Relaxed crystal structures

Y2Co(SO4)2(TeO3)2 (P-1), relaxed in r2SCAN+U:
{"group": "P-1", "cell": {"a": 5.264, "b": 7.811, "c": 8.091, "alpha": 64.54, "beta": 72.82, "gamma": 85.86}, "sites": [["Y", "2i", 0.0813, 0.2517, 0.5181], ["Co", "1a", 0, 0, 0], ["Te", "2i", 0.5156, 0.2731, 0.8386], ["S", "2i", 0.2332, 0.7548, 0.7488], ["O", "2i", 0.0929, 0.5943, 0.7552], ["O", "2i", 0.1301, 0.7748, 0.929], ["O", "2i", 0.1796, 0.9254, 0.5859], ["O", "2i", 0.2498, 0.5612, 0.3963], ["O", "2i", 0.2526, 0.9228, 0.169], ["O", "2i", 0.276, 0.1942, 0.7491], ["O", "2i", 0.4789, 0.2711, 0.2865]]}

CoFe3In4O12 (P63/mmc), relaxed in r2SCAN+U:
{"group": "P6_3/mmc", "cell": {"a": 6.681, "c": 12.071}, "sites": [["In", "2a", 0, 0, 0], ["In", "6g", 0.5, 0, 0], ["Co", "2d", "2/3", "1/3", 0.25], ["Fe", "6h", 0.167, 0.334, 0.25], ["O", "2b", 0, 0, 0.25], ["O", "6h", 0.5011, 0.0022, 0.25], ["O", "4f", "2/3", "1/3", 0.0906], ["O", "12k", 0.1674, 0.3348, 0.0846]]}

CoFe2In3GaO10 (R3m), relaxed in r2SCAN+U:
{"group": "R3m", "cell": {"a": 3.337, "c": 62.245}, "sites": [["In", "3a", 0, 0, 0], ["In", "3a", 0, 0, 0.0983], ["In", "3a", 0, 0, 0.9017], ["Fe", "3a", 0, 0, 0.3825], ["Fe", "3a", 0, 0, 0.6175], ["Ga", "3a", 0, 0, 0.8132], ["Co", "3a", 0, 0, 0.1862], ["O", "3a", 0, 0, 0.3505], ["O", "3a", 0, 0, 0.0496], ["O", "3a", 0, 0, 0.4151], ["O", "3a", 0, 0, 0.7821], ["O", "3a", 0, 0, 0.1472], ["O", "3a", 0, 0, 0.8444], ["O", "3a", 0, 0, 0.2182], ["O", "3a", 0, 0, 0.5855], ["O", "3a", 0, 0, 0.9513], ["O", "3a", 0, 0, 0.6501]]}

Li4Co3CrO8 (R-3m), relaxed in r2SCAN+U:
{"group": "R-3m", "cell": {"a": 2.829, "c": 56.396}, "sites": [["Cr", "3a", 0, 0, 0], ["Co", "3b", 0, 0, 0.5], ["Co", "6c", 0, 0, 0.2491], ["Li", "6c", 0, 0, 0.1254], ["Li", "6c", 0, 0, 0.3763], ["O", "6c", 0, 0, 0.0662], ["O", "6c", 0, 0, 0.1847], ["O", "6c", 0, 0, 0.3135], ["O", "6c", 0, 0, 0.4356]]}

CoFe3In3HfO12 (P63mc), relaxed in r2SCAN+U:
{"group": "P6_3mc", "cell": {"a": 6.735, "c": 11.962}, "sites": [["Hf", "2a", 0, 0, -0.0303], ["In", "6c", 0.4989, 0.5011, 0.0131], ["Co", "2b", "1/3", "2/3", 0.26], ["Fe", "6c", 0.8317, 0.1683, 0.2473], ["O", "2a", 0, 0, 0.2777], ["O", "6c", 0.507, 0.493, 0.2375], ["O", "2b", "1/3", "2/3", 0.0866], ["O", "2b", "1/3", "2/3", 0.4295], ["O", "6c", 0.8524, 0.1476, 0.0808], ["O", "6c", 0.8293, 0.1707, 0.4153]]}

CoFe3In3SnO12 (P63mc), relaxed in r2SCAN+U:
{"group": "P6_3mc", "cell": {"a": 6.66, "c": 12.347}, "sites": [["Sn", "2a", 0, 0, -0.0001], ["In", "6c", 0.4993, 0.5007, 0.0058], ["Co", "2b", "1/3", "2/3", 0.2603], ["Fe", "6c", 0.8337, 0.1663, 0.2521], ["O", "2a", 0, 0, 0.2539], ["O", "6c", 0.5068, 0.4932, 0.2491], ["O", "2b", "1/3", "2/3", 0.0831], ["O", "2b", "1/3", "2/3", 0.4259], ["O", "6c", 0.8433, 0.1567, 0.0855], ["O", "6c", 0.8407, 0.1593, 0.4185]]}

CoFe3In3SnO12 (P63mc), relaxed in HSE06:
{"group": "P6_3mc", "cell": {"a": 6.637, "c": 12.363}, "sites": [["Sn", "2a", 0, 0, 0.0004], ["In", "6c", 0.4993, 0.5007, 0.0054], ["Co", "2b", "1/3", "2/3", 0.2607], ["Fe", "6c", 0.8336, 0.1664, 0.2521], ["O", "2a", 0, 0, 0.2534], ["O", "6c", 0.5072, 0.4928, 0.2497], ["O", "2b", "1/3", "2/3", 0.0821], ["O", "2b", "1/3", "2/3", 0.4262], ["O", "6c", 0.8432, 0.1568, 0.0856], ["O", "6c", 0.8413, 0.1587, 0.4186]]}

CoFe3Sc3SnO12 (P63mc), relaxed in r2SCAN+U:
{"group": "P6_3mc", "cell": {"a": 6.66, "c": 11.8}, "sites": [["Sn", "2a", 0, 0, -0.0189], ["Sc", "6c", 0.4989, 0.5011, 0.0201], ["Co", "2b", "1/3", "2/3", 0.2636], ["Fe", "6c", 0.833, 0.167, 0.2502], ["O", "2a", 0, 0, 0.2693], ["O", "6c", 0.5066, 0.4934, 0.2292], ["O", "2b", "1/3", "2/3", 0.0822], ["O", "2b", "1/3", "2/3", 0.4329], ["O", "6c", 0.8495, 0.1505, 0.08], ["O", "6c", 0.8293, 0.1707, 0.4181]]}

CoFe3In3SnO12 (Cmc21), relaxed in r2SCAN+U:
{"group": "Cmc2_1", "cell": {"a": 6.654, "b": 11.522, "c": 12.361}, "sites": [["Co", "4a", 0, 0.1658, -0.0003], ["Fe", "4a", 0, 0.3317, 0.4921], ["Fe", "8b", 0.2527, 0.4176, 0.9919], ["Sn", "4a", 0, 0.0011, 0.7441], ["In", "8b", 0.2488, 0.2499, 0.7462], ["In", "4a", 0, 0.4998, 0.2387], ["O", "4a", 0, 0.0057, 0.4902], ["O", "4a", 0, 0.1596, 0.1641], ["O", "4a", 0, 0.1595, 0.8245], ["O", "4a", 0, 0.3328, 0.6595], ["O", "4a", 0, 0.336, 0.3246], ["O", "4a", 0, 0.4987, 0.9946], ["O", "8b", 0.257, 0.4224, 0.8253], ["O", "8b", 0.2435, 0.2468, 0.4884], ["O", "8b", 0.261, 0.42, 0.1585]]}

CoFe3In3SnO12 (R3), relaxed in r2SCAN+U:
{"group": "R3", "cell": {"a": 5.291, "c": 28.111}, "sites": [["Co", "3a", 0, 0, 0.0024], ["Fe", "3a", 0, 0, 0.2511], ["Fe", "3a", 0, 0, 0.5021], ["Fe", "3a", 0, 0, 0.7532], ["In", "3a", 0, 0, 0.1444], ["In", "3a", 0, 0, 0.3938], ["Sn", "3a", 0, 0, 0.6482], ["In", "3a", 0, 0, 0.8958], ["O", "9b", 0.9465, 0.6309, 0.0333], ["O", "9b", 0.3456, 0.0243, 0.2835], ["O", "9b", 0.9518, 0.6462, 0.5342], ["O", "9b", 0.3545, 0.0504, 0.7844]]}
